Relaxed structures from a DFT study of interstitial F in amorphous In-Zn oxide (In:Zn = 1:3)

They can include metastable forms and reference structures, such as a clean host or a free molecule. Learned potentials proposed many of the starting structures, and made any amorphous part.

A periodic cell (FIn18O81Zn54, charge -1), relaxed in r2SCAN:
154
Lattice="12.3486 0 0 0 12.3486 0 0 0 12.3486" pbc="T T T"
Zn 2.718 0.565 0.006
O 6.088 6.883 0.051
O 7.349 10.891 0.115
In 0 11.58 0.147
O 3.504 5.162 0.161
In 5.755 1.898 0.288
In 7.121 8.727 0.308
In 11.638 2.275 0.402
O 7.868 1.403 0.53
O 4.582 0.048 0.557
O 3.191 2.499 0.619
O 1.06 7.357 0.557
O 11.425 9.85 0.568
O 0.914 0.941 0.939
O 9.012 7.958 1.05
Zn 4.511 6.509 1.133
Zn 12.337 5.827 1.24
O 0.494 3.937 1.283
O 8.103 5.112 1.498
O 3.555 8.206 1.47
Zn 3.991 3.977 1.665
Zn 9.69 3.982 1.731
Zn 9.921 9.633 1.66
O 5.723 2.983 2.097
Zn 7.077 11.231 2.074
Zn 9.006 1.104 2.174
O 10.548 2.272 2.231
O 9.046 11.454 2.223
Zn 1.69 7.968 2.293
In 1.665 2.463 2.386
O 6.694 9.257 2.404
Zn 4.056 12.027 2.382
Zn 6.642 4.612 2.614
Zn 9.004 6.613 2.566
O 5.384 6.213 2.93
O 12.275 6.75 3.076
In 4.819 8.528 3.081
F 2.664 6.407 3.2
O 5.923 12.284 3.176
O 2.672 0.761 3.31
O 10.116 5.042 3.311
O 1.047 9.476 3.333
O 3.222 3.623 3.405
O 11.834 12.206 3.45
Zn 6.548 1.767 3.461
O 3.896 10.42 3.457
O 10.057 9.315 3.586
Zn 1.24 11.563 3.747
O 8.387 1.741 3.913
Zn 11.361 1.657 3.936
Zn 8.06 9.118 3.911
Zn 10.234 11.287 3.895
O 0.485 2.954 4.17
In 12.106 4.977 4.174
O 8.204 7.237 4.271
Zn 3.745 2.05 4.449
In 11.798 8.375 4.367
O 7.24 4.567 4.504
Zn 6.452 6.412 4.535
Zn 3.308 5.198 4.607
Zn 5.284 11.098 4.653
Zn 2.514 9.37 4.789
Zn 9.154 4.431 4.954
O 4.072 8.17 4.991
O 5.583 2.075 5.139
O 6.769 9.931 5.228
O 1.505 5.164 5.469
O 1.8 11.105 5.571
Zn 8.776 1.468 5.761
O 10.783 1.582 5.819
O 9.702 11.244 5.763
Zn 1.439 3.225 5.932
O 10.891 4.737 5.935
O 0.989 8.467 5.877
O 10.508 7.797 6.05
O 2.927 2.024 6.24
In 6.445 3.683 6.204
O 4.458 4.614 6.224
Zn 5.482 8.739 6.212
O 6.406 6.984 6.362
Zn 8.406 7.497 6.365
Zn 5.682 0.72 6.484
Zn 7.896 10.891 6.533
O 4.599 11.501 6.483
Zn 2.773 0.081 6.567
Zn 1.474 6.771 6.557
O 8.567 3.307 6.666
Zn 10.228 9.525 6.818
Zn 10.944 12.312 6.943
O 7.588 0.433 6.972
Zn 0.905 10.171 7.01
In 11.097 3.097 7.283
Zn 10.726 6.2 7.332
Zn 3.846 3.116 7.617
In 4.967 6.172 7.635
O 8.413 9.295 7.582
O 11.496 10.618 7.76
O 0.873 3.266 7.859
O 8.795 6.305 7.874
O 2.897 6.431 7.923
O 4.772 8.717 8.017
O 5.214 1.676 8.119
O 0.165 6.41 8.076
O 6.419 4.271 8.222
Zn 5.025 10.604 8.249
O 1.748 12.316 8.183
O 11.123 1.278 8.465
In 8.48 4.298 8.729
Zn 1.642 5.018 8.656
O 1.545 9.322 8.701
Zn 3.094 8.174 8.819
O 10.574 4.365 8.862
In 7.105 0.906 9.025
Zn 0.103 8.012 9.009
In 0.754 1.465 9.248
O 6.649 11.167 9.242
O 3.582 3.886 9.419
Zn 7.678 6.981 9.363
Zn 8.202 9.954 9.446
Zn 4.107 1.031 9.566
O 5.753 6.388 9.567
O 8.562 2.224 9.726
Zn 11.06 10.571 9.726
O 4.006 11.356 9.745
In 1.969 11.016 9.873
Zn 5.423 4.341 9.986
Zn 10.141 0.927 10.077
O 9.329 11.449 10.1
O 11.263 8.705 10.25
O 0.1 11.827 10.381
O 2.521 1.42 10.535
O 1.23 5.197 10.582
O 8.486 5.564 10.587
O 5.799 1.029 10.716
In 11.422 4.656 10.731
O 8.084 8.411 10.659
Zn 5.066 7.641 10.808
O 3.119 7.95 10.775
O 0.186 2.78 10.858
In 5.611 11.313 11.232
In 2.357 3.497 11.279
O 6.416 3.67 11.525
Zn 9.457 7.177 11.506
Zn 8.356 2.854 11.599
Zn 2.237 6.485 11.649
O 5.219 9.367 11.746
O 10.58 0.557 12.027
O 11.117 6.311 12.004
Zn 11.971 8.242 11.993
O 10.078 3.611 12.12
Zn 7.255 5.374 12.1
O 2.111 10.888 12.051
Zn 8.87 11.994 12.126
Zn 3.267 9.346 12.278

A periodic cell (FIn18O81Zn54, charge -1), relaxed in HSE06:
154
Lattice="12.3486 0 0 0 12.3486 0 0 0 12.3486" pbc="T T T"
Zn 2.702 0.582 0.011
O 6.099 6.893 0.043
O 7.348 10.889 0.107
In 0.002 11.578 0.112
O 3.521 5.162 0.167
In 5.815 1.877 0.285
In 7.124 8.732 0.299
In 11.634 2.261 0.406
O 7.894 1.394 0.52
O 4.583 0.086 0.55
O 3.092 2.519 0.64
O 1.052 7.346 0.56
O 11.437 9.86 0.57
O 0.884 0.916 0.953
Zn 4.526 6.516 1.131
O 9.002 7.955 1.051
Zn 12.323 5.828 1.245
O 0.445 3.931 1.312
O 8.1 5.095 1.501
O 3.559 8.211 1.458
Zn 3.991 3.946 1.649
Zn 9.694 3.966 1.738
Zn 9.937 9.619 1.665
O 5.723 2.967 2.076
Zn 7.081 11.222 2.069
Zn 9.016 1.082 2.18
O 10.549 2.252 2.229
O 9.047 11.437 2.23
Zn 1.69 7.981 2.277
In 1.646 2.472 2.382
O 6.687 9.251 2.392
Zn 4.064 12.06 2.384
Zn 6.633 4.605 2.617
Zn 8.986 6.594 2.574
O 5.388 6.214 2.92
O 12.249 6.728 3.093
In 4.811 8.551 3.058
F 2.659 6.463 3.247
O 5.928 12.283 3.172
O 2.664 0.779 3.302
O 10.106 5.022 3.324
O 1.043 9.466 3.34
O 3.21 3.631 3.394
O 3.894 10.434 3.43
Zn 6.543 1.762 3.474
O 11.835 12.207 3.527
O 10.07 9.304 3.59
Zn 1.246 11.568 3.76
O 8.382 1.734 3.911
Zn 8.057 9.111 3.9
Zn 10.235 11.271 3.901
Zn 11.358 1.663 3.952
O 0.48 2.96 4.169
In 12.09 4.963 4.183
O 8.199 7.239 4.279
Zn 3.729 2.068 4.449
In 11.805 8.359 4.363
O 7.227 4.57 4.503
Zn 6.448 6.416 4.531
Zn 3.284 5.187 4.601
Zn 5.277 11.084 4.644
Zn 2.515 9.367 4.781
Zn 9.147 4.416 4.96
O 4.104 8.209 4.967
O 5.574 2.094 5.142
O 6.774 9.936 5.221
O 1.491 5.157 5.468
O 1.814 11.098 5.581
Zn 8.769 1.48 5.766
O 10.77 1.612 5.841
O 9.694 11.26 5.77
Zn 1.432 3.222 5.935
O 10.894 4.727 5.948
O 0.991 8.451 5.867
O 10.517 7.812 6.048
O 2.922 2.027 6.238
In 6.438 3.7 6.198
O 4.458 4.616 6.233
Zn 5.495 8.735 6.215
O 6.394 6.971 6.368
Zn 8.399 7.502 6.379
Zn 5.676 0.744 6.491
Zn 7.891 10.903 6.524
O 4.614 11.515 6.475
Zn 2.777 0.08 6.573
Zn 1.466 6.757 6.562
O 8.542 3.322 6.656
Zn 10.217 9.542 6.808
Zn 10.954 12.322 6.934
O 7.577 0.444 6.979
Zn 0.909 10.139 6.993
In 11.112 3.104 7.304
Zn 10.731 6.212 7.312
Zn 3.85 3.116 7.617
In 4.963 6.164 7.635
O 8.41 9.304 7.576
O 11.513 10.62 7.736
O 0.871 3.267 7.865
O 8.802 6.301 7.877
O 2.904 6.437 7.918
O 4.785 8.737 8.017
O 5.205 1.678 8.135
O 0.163 6.411 8.083
O 1.793 0.009 8.213
O 6.426 4.264 8.217
Zn 5.027 10.621 8.251
O 11.149 1.281 8.467
In 8.482 4.299 8.712
Zn 1.644 5.026 8.671
O 1.572 9.335 8.697
Zn 3.115 8.178 8.817
O 10.563 4.339 8.885
In 7.089 0.912 9.021
Zn 0.137 8.019 9.009
O 6.652 11.182 9.249
In 0.761 1.476 9.259
O 3.576 3.888 9.424
Zn 7.672 6.966 9.369
Zn 8.197 9.954 9.446
Zn 4.102 1.02 9.582
O 5.744 6.384 9.554
O 8.554 2.209 9.708
Zn 11.081 10.57 9.703
O 4.01 11.354 9.759
In 1.976 11.027 9.861
Zn 5.426 4.333 9.978
Zn 10.141 0.919 10.059
O 9.347 11.434 10.094
O 11.301 8.716 10.244
O 0.114 11.83 10.365
O 2.521 1.441 10.545
O 1.226 5.188 10.595
O 8.47 5.547 10.585
O 5.81 1.021 10.719
In 11.422 4.641 10.742
O 8.082 8.403 10.656
Zn 5.074 7.638 10.809
O 3.128 7.936 10.772
O 0.185 2.778 10.87
In 5.612 11.317 11.233
In 2.35 3.5 11.275
O 6.419 3.655 11.524
Zn 9.437 7.149 11.518
Zn 8.373 2.851 11.576
Zn 2.246 6.477 11.664
O 5.23 9.376 11.738
O 10.589 0.555 12.011
O 11.113 6.304 11.989
Zn 11.965 8.243 11.995
O 2.113 10.891 12.029
O 10.086 3.603 12.123
Zn 7.242 5.362 12.106
Zn 8.876 11.984 12.102
Zn 3.275 9.345 12.255
